Relaxed surfaces of GeSi2O6 (Pbcn)

Miller indices refer to the conventional cell with roughly a = 12.5 Å, b = 5.2 Å, c = 4.6 Å. A slab's termination, or an adsorbate's site, needn't be the most stable one. Unless it was free, the lattice is the bulk crystal's, which may come from another functional.

A (100) slab (4 Ge, 24 O and 8 Si atoms), relaxed in r2SCAN+rVV10 with the first 16 atoms held:
36
Lattice="4.5691 0 0 0 5.1264 0 0 0 26.1927" pbc="T T F"
O 0.286 2.024 10.828
O 2.57 3.102 10.828
O 2.677 0.623 10.99
O 0.392 4.504 10.99
Ge 1.142 0.849 12.003
Ge 3.427 4.278 12.003
O 4.177 0.623 13.016
O 1.893 4.504 13.016
O 1.999 2.024 13.177
O 4.283 3.102 13.177
Si 3.477 1.793 14.117
Si 1.192 3.334 14.117
O 0.42 1.942 15.048
O 2.705 3.185 15.048
O 2.705 0.621 15.184
O 0.42 4.505 15.184
O 2.516 0.431 6.977
O 0.232 4.696 6.977
Si 1.196 0.516 7.942
Si 3.48 4.611 7.942
O 4.197 0.712 8.887
O 1.863 1.914 8.908
O 4.147 3.212 8.908
O 1.912 4.415 8.887
Si 3.364 1.839 9.888
Si 1.08 3.288 9.888
Si 1.176 0.723 16.115
Si 3.461 4.403 16.115
O 4.276 0.564 17.079
O 1.992 4.562 17.079
O 1.925 1.859 17.184
O 4.21 3.267 17.184
Ge 3.478 1.914 18.204
Ge 1.193 3.212 18.204
O 0.3 2.002 19.248
O 2.585 3.125 19.248

A (100) slab (4 Ge, 24 O and 8 Si atoms), relaxed in r2SCAN+rVV10:
36
Lattice="4.5691 0 0 0 5.1264 0 0 0 26.2182" pbc="T T F"
O 1.946 2.125 6.983
O 4.231 3.002 6.983
Si 3.276 2.041 7.945
Si 0.991 3.085 7.945
O 2.676 0.652 8.91
O 0.246 1.916 8.919
O 2.53 3.211 8.919
O 0.391 4.474 8.91
Ge 1.172 0.788 10.001
Ge 3.456 4.339 10.001
O 4.186 0.611 11.02
O 1.902 4.515 11.02
O 2.009 2.01 11.167
O 4.294 3.116 11.167
Si 3.48 1.803 12.108
Si 1.196 3.323 12.108
O 0.426 1.937 13.034
O 2.711 3.19 13.034
O 2.711 0.626 13.185
O 0.426 4.5 13.185
Si 1.196 0.76 14.11
Si 3.48 4.367 14.11
O 4.294 0.553 15.051
O 2.009 4.574 15.051
O 1.902 1.952 15.198
O 4.186 3.174 15.198
Ge 3.456 1.775 16.217
Ge 1.172 3.351 16.217
O 2.53 0.647 17.299
O 0.391 1.911 17.309
O 2.676 3.215 17.309
O 0.246 4.479 17.299
Si 0.991 0.522 18.273
Si 3.276 4.604 18.273
O 4.231 0.439 19.235
O 1.946 4.688 19.235

A (100) slab (8 Ge, 48 O and 16 Si atoms), relaxed in r2SCAN+rVV10 with the first 40 atoms held:
72
Lattice="4.5691 0 0 0 5.1264 0 0 0 38.6466" pbc="T T F"
O 4.177 0.623 13.016
O 1.893 4.504 13.016
O 1.999 2.024 13.177
O 4.283 3.102 13.177
Si 3.477 1.793 14.117
Si 1.192 3.334 14.117
O 0.42 1.942 15.048
O 2.705 3.185 15.048
O 2.705 0.621 15.184
O 0.42 4.505 15.184
Si 1.192 0.77 16.116
Si 3.477 4.356 16.116
O 4.283 0.539 17.055
O 1.999 4.587 17.055
O 1.893 1.94 17.217
O 4.177 3.186 17.217
Ge 3.427 1.715 18.23
Ge 1.142 3.412 18.23
O 0.392 1.94 19.243
O 2.677 3.186 19.243
O 2.57 0.539 19.404
O 0.286 4.587 19.404
Si 1.093 0.77 20.344
Si 3.377 4.356 20.344
O 4.149 0.621 21.275
O 1.865 4.505 21.275
O 1.865 1.942 21.411
O 4.149 3.185 21.411
Si 3.377 1.793 22.343
Si 1.093 3.334 22.343
O 0.286 2.024 23.282
O 2.57 3.102 23.282
O 2.677 0.623 23.443
O 0.392 4.504 23.443
Ge 1.142 0.849 24.457
Ge 3.427 4.278 24.457
O 4.177 0.623 25.47
O 1.893 4.504 25.47
O 1.999 2.024 25.631
O 4.283 3.102 25.631
O 2.524 0.43 6.99
O 0.239 4.697 6.99
Si 1.202 0.516 7.954
Si 3.487 4.611 7.954
O 4.202 0.713 8.901
O 1.864 1.915 8.915
O 4.149 3.212 8.915
O 1.918 4.414 8.901
Si 3.37 1.843 9.897
Si 1.086 3.283 9.897
O 0.287 2.039 10.846
O 2.571 3.088 10.846
O 2.673 0.631 10.992
O 0.388 4.495 10.992
Ge 1.145 0.841 12.006
Ge 3.429 4.285 12.006
Si 3.478 1.798 26.571
Si 1.194 3.329 26.571
O 0.418 1.938 27.506
O 2.703 3.188 27.506
O 2.701 0.61 27.624
O 0.417 4.517 27.624
Si 1.177 0.72 28.564
Si 3.462 4.406 28.564
O 4.275 0.564 29.528
O 1.99 4.562 29.528
O 1.927 1.858 29.631
O 4.212 3.269 29.631
Ge 3.479 1.915 30.652
Ge 1.195 3.211 30.652
O 0.302 2.002 31.696
O 2.587 3.125 31.696

A (100) slab (8 Ge, 48 O and 16 Si atoms), relaxed in r2SCAN+rVV10 with the first 44 atoms held:
72
Lattice="4.5691 0 0 0 5.1264 0 0 0 38.6721" pbc="T T F"
Si 3.477 1.793 12.11
Si 1.192 3.334 12.11
O 0.42 1.942 13.041
O 2.705 3.185 13.041
O 2.705 0.621 13.177
O 0.42 4.505 13.177
Si 1.192 0.77 14.109
Si 3.477 4.356 14.109
O 4.283 0.539 15.048
O 1.999 4.587 15.048
O 1.893 1.94 15.209
O 4.177 3.186 15.209
Ge 3.427 1.715 16.223
Ge 1.142 3.412 16.223
O 0.392 1.94 17.236
O 2.677 3.186 17.236
O 2.57 0.539 17.397
O 0.286 4.587 17.397
Si 1.093 0.77 18.337
Si 3.377 4.356 18.337
O 4.149 0.621 19.268
O 1.865 4.505 19.268
O 1.865 1.942 19.404
O 4.149 3.185 19.404
Si 3.377 1.793 20.336
Si 1.093 3.334 20.336
O 0.286 2.024 21.275
O 2.57 3.102 21.275
O 2.677 0.623 21.436
O 0.392 4.504 21.436
Ge 1.142 0.849 22.45
Ge 3.427 4.278 22.45
O 4.177 0.623 23.463
O 1.893 4.504 23.463
O 1.999 2.024 23.624
O 4.283 3.102 23.624
Si 3.477 1.793 24.564
Si 1.192 3.334 24.564
O 0.42 1.942 25.495
O 2.705 3.185 25.495
O 2.705 0.621 25.631
O 0.42 4.505 25.631
Si 1.192 0.77 26.563
Si 3.477 4.356 26.563
O 1.944 2.124 6.984
O 4.228 3.002 6.984
Si 3.273 2.04 7.946
Si 0.989 3.086 7.946
O 2.674 0.652 8.91
O 0.243 1.917 8.92
O 2.528 3.21 8.92
O 0.39 4.475 8.91
Ge 1.171 0.791 10.002
Ge 3.456 4.336 10.002
O 4.184 0.61 11.019
O 1.9 4.516 11.019
O 2.004 2.011 11.171
O 4.289 3.115 11.171
O 4.289 0.552 27.501
O 2.004 4.574 27.501
O 1.9 1.953 27.653
O 4.184 3.174 27.653
Ge 3.456 1.772 28.67
Ge 1.171 3.354 28.67
O 2.528 0.647 29.752
O 0.39 1.912 29.762
O 2.674 3.215 29.762
O 0.243 4.48 29.752
Si 0.989 0.523 30.726
Si 3.273 4.603 30.726
O 4.228 0.439 31.688
O 1.944 4.688 31.688
